Relaxed structures from a DFT study of an O vacancy in a stack of amorphous Ta2O5 between TiN(001) electrodes with 5.2 more O per nm²

They can include metastable forms and reference structures, such as a clean host or a free molecule. Learned potentials proposed many of the starting structures, and made any amorphous part.

A periodic cell (N65O111Ta40Ti65), relaxed in HSE06:
281
Lattice="10.79 0 0 0 10.79 0 -1.1909 1.031 29.9205" pbc="T T T"
Ti 4.627 4.629 0.041
Ti 3.842 8.877 0.014
Ti 9.617 1.361 0.122
Ti 10.418 7.884 0.106
Ti 7.947 9.649 0.092
Ti 7.095 2.886 0.224
Ti 0.601 3.808 0.181
Ti 6.338 7.175 0.172
Ti 1.303 10.412 0.211
N 5.039 2.525 0.33
N 2.6 4.21 0.279
N 6.768 5.009 0.348
N 0.058 5.875 0.298
N 4.214 6.731 0.307
N 8.385 7.507 0.303
N 1.779 8.393 0.341
N 5.922 9.216 0.332
N 10.055 10.017 0.337
N 7.545 0.868 0.363
N 0.95 1.728 0.362
N 9.213 3.348 0.368
N 3.404 0.097 0.456
Ti 5.504 0.469 0.461
N 0.509 3.809 2.327
N 4.648 4.631 2.321
N 8.809 5.45 2.334
N 2.161 6.29 2.335
N 6.307 7.106 2.309
N 10.464 7.94 2.318
N 3.827 8.778 2.348
N 7.977 9.602 2.348
N 1.32 10.431 2.328
Ti 3.328 0.101 2.444
N 5.484 0.483 2.371
Ti 7.618 0.88 2.449
N 9.64 1.306 2.36
Ti 0.943 1.707 2.393
N 2.991 2.156 2.389
Ti 5.004 2.63 2.423
N 7.138 2.958 2.352
Ti 9.236 3.414 2.397
Ti 2.574 4.183 2.372
Ti 6.762 5.078 2.361
Ti 0.046 5.894 2.362
Ti 4.249 6.664 2.355
Ti 8.366 7.497 2.368
Ti 1.797 8.379 2.381
Ti 5.876 9.12 2.42
Ti 10.082 10.002 2.386
N 2.586 4.218 4.445
N 0.078 5.867 4.439
Ti 6.319 7.145 4.428
N 1.735 8.355 4.447
Ti 1.306 10.412 4.447
Ti 5.537 0.459 4.45
N 7.562 0.895 4.491
Ti 9.576 1.335 4.476
N 0.913 1.732 4.475
Ti 3.021 2.154 4.54
N 5.066 2.554 4.48
Ti 7.122 2.926 4.481
N 9.211 3.389 4.477
Ti 0.518 3.851 4.465
Ti 4.628 4.649 4.473
N 6.722 5.041 4.482
Ti 8.825 5.432 4.465
Ti 2.134 6.285 4.478
N 4.235 6.706 4.452
N 8.391 7.53 4.463
Ti 10.468 7.896 4.471
Ti 3.809 8.747 4.488
N 5.904 9.186 4.476
Ti 7.979 9.656 4.473
N 10.037 10.024 4.466
N 3.409 10.843 4.502
Ti 7.573 0.895 6.533
Ti 2.571 4.158 6.528
Ti 0.013 5.888 6.512
Ti 4.313 6.643 6.521
Ti 1.764 8.417 6.503
Ti 5.874 9.163 6.549
Ti 10.078 10.038 6.535
N 5.492 0.477 6.587
N 9.623 1.317 6.621
Ti 0.909 1.67 6.554
N 2.997 2.139 6.644
Ti 5.083 2.585 6.561
N 7.144 2.977 6.636
Ti 9.19 3.42 6.573
N 0.492 3.804 6.575
N 4.658 4.62 6.625
Ti 6.76 5.083 6.596
N 8.792 5.468 6.604
N 2.16 6.276 6.584
N 6.301 7.114 6.597
Ti 8.318 7.499 6.567
N 10.451 7.953 6.577
N 3.816 8.76 6.575
N 7.973 9.612 6.602
N 1.325 10.431 6.598
Ti 3.365 10.889 6.562
N 1.72 8.348 8.544
N 5.881 9.184 8.531
N 0.946 1.711 8.574
N 5.084 2.526 8.607
N 9.186 3.427 8.59
N 2.573 4.185 8.579
N 0.058 5.888 8.57
N 4.244 6.678 8.609
N 8.356 7.529 8.593
N 10.043 10.05 8.599
N 3.39 10.847 8.644
N 7.565 0.908 8.653
Ti 3.013 2.142 8.685
Ti 0.507 3.85 8.699
N 6.73 5.083 8.677
Ti 2.154 6.258 8.699
Ti -0.272 7.936 8.671
Ti 3.762 8.687 8.659
Ti 5.533 0.459 8.845
Ti 9.603 1.327 8.848
Ti 7.152 2.948 8.819
Ti 8.001 9.655 8.806
Ti 4.622 4.617 8.873
Ti 1.277 10.453 8.878
Ti 8.798 5.53 9.027
Ti 6.264 7.176 8.965
O 0.398 3.787 10.473
O -0.337 8.011 10.53
O 3.615 8.817 10.483
O 2.153 6.109 10.625
O 7.754 9.638 10.64
O 1.562 10.456 10.62
O 5.269 11.029 10.61
O 9.887 1.474 10.679
O 7.258 3.052 10.747
O 4.453 4.227 10.658
O 6.153 7.538 10.703
O 8.931 5.854 10.804
O 3.174 1.806 10.877
Ta 3.446 10.503 11.2
Ta 0.048 2.565 11.863
Ta 9.742 7.236 11.996
Ta 6.65 8.947 11.98
Ta 3.756 3.216 12.114
O 1.803 3.672 12.42
Ta 2.038 5.719 12.372
Ta 7.433 3.496 12.508
O 9.402 3.442 12.634
O 4.738 9.66 12.559
O 8.075 7.888 12.694
O 0.193 6.036 12.826
O 0.796 1.117 12.876
O 5.536 2.909 12.921
O 6.978 5.246 12.992
O -0.13 8.726 12.988
O 2.543 10.022 13.05
O 3.735 4.946 13.097
O 2.75 7.302 13.062
O 7.034 10.44 13.215
O 5.483 7.653 13.371
O 3.481 2.062 13.798
Ta 0.681 10.185 13.751
Ta 3.765 8.632 13.937
O 9.559 10.882 13.88
O 7.668 2.318 14.019
Ta 5.93 6.078 14.393
Ta 7.974 0.55 14.542
Ta 4.747 2.64 14.993
O 1.735 8.554 15.02
O 5.6 4.34 15.113
O 7.318 6.714 15.414
O 4.357 6.961 15.412
O 4.378 9.712 15.41
O 5.807 1.181 15.63
O 0.607 10.754 15.574
O 7.451 9.809 15.76
O 9.911 7.993 15.878
O 3.506 3.152 16.324
O 1.301 5.726 16.3
O 9 1.19 16.357
O 0.791 2.905 16.472
Ta 1.01 7.556 16.498
Ta 8.18 8.179 16.52
Ta 5.594 10.281 16.77
Ta 0.185 1.219 16.886
O 5.95 8.435 17.142
Ta 2.113 4.158 17.336
O 5.76 5.66 17.401
Ta 4.337 7.04 17.394
O 2.681 7.958 17.372
O 7.787 3.341 17.479
O 8.483 6.54 17.822
O 3.343 5.46 17.89
O 4.25 10.869 17.949
O 1.612 11.366 17.941
Ta 7.332 5.075 18.046
O 6.871 11.201 18.03
O 8.641 8.986 18.113
Ta 8.217 1.646 18.255
O 0.21 7.681 18.299
O 10.045 1.286 18.593
O 0.84 4.4 18.79
O 2.651 2.783 18.872
Ta 3.028 0.849 19.2
O 4.672 7.739 19.153
Ta 9.461 7.728 19.451
O 7.014 4.947 19.79
O 8.107 2.259 20.041
O 2.471 9.962 20.005
O 7.485 7.852 20.264
Ta 1.292 3.449 20.363
Ta 3.587 8.524 20.433
O 4.521 0.995 20.472
O 9.275 6.2 20.459
O 1.837 1.554 20.887
O 9.73 9.01 20.854
O 2.681 7.143 21.137
O -0.409 3.317 21.179
O 2.49 4.512 21.177
O 7.004 10.453 21.28
Ta 7.277 6.263 21.36
O 5.398 6.045 21.538
Ta 8.518 2.977 21.818
O 4.607 9.26 21.751
Ta 8.171 9.184 21.945
Ta 5.555 0.769 22.075
O 6.684 2.197 22.209
O 8.011 4.687 22.282
Ta 3.613 5.772 22.374
Ta 2 0.92 22.748
O 7.597 7.541 22.765
O 4.016 1.516 23.088
O 0.347 11.142 23.208
O 9.097 2.121 23.343
O 4.13 4.294 23.346
O 1.865 5.854 23.338
O 8.798 10.098 23.399
O 4.127 7.273 23.474
O 2.752 10.047 23.532
O 1.814 2.549 23.557
O 5.723 10.351 23.652
Ta 4.314 9.121 23.898
Ta 9.628 11.488 24.586
Ta 3.45 2.955 24.652
Ta 1.382 5.908 25.089
O 0.449 7.596 25.107
O 5.21 3.087 25.523
O 2.522 4.277 25.515
O -0.215 5.018 25.57
O 0.25 1.356 25.667
O 4.489 8.741 25.707
O 2.98 1.449 25.802
O 8.306 1.241 25.871
O 7.903 4.254 25.946
O 9.509 9.989 25.956
O 5.505 5.965 26.081
O 2.627 6.866 26.139
O 1.26 9.831 26.392
O 9.197 7.192 26.488
Ta 6.16 4.266 26.562
Ta -0.108 8.55 26.645
Ta 9.172 5.412 26.826
Ta 4.311 7.17 26.884
Ta 1.623 11.639 26.986
Ta 8.757 11.171 27.553
O 1.865 2.5 28.14
O 7.581 5.899 28.091
O 0.748 7.619 28.125
O 3.694 5.853 28.219
O 9.353 9.245 28.228
O 7.051 10.696 28.197
O -0.086 11.455 28.214
O 8.524 2.173 28.284
O 5.852 3.726 28.264
O -0.639 4.821 28.271
O 5.052 8.164 28.267
O 2.672 10.53 28.277
Ti 1.841 3.044 29.816
Ti 7.58 6.33 29.827
Ti 0.98 7.408 29.909
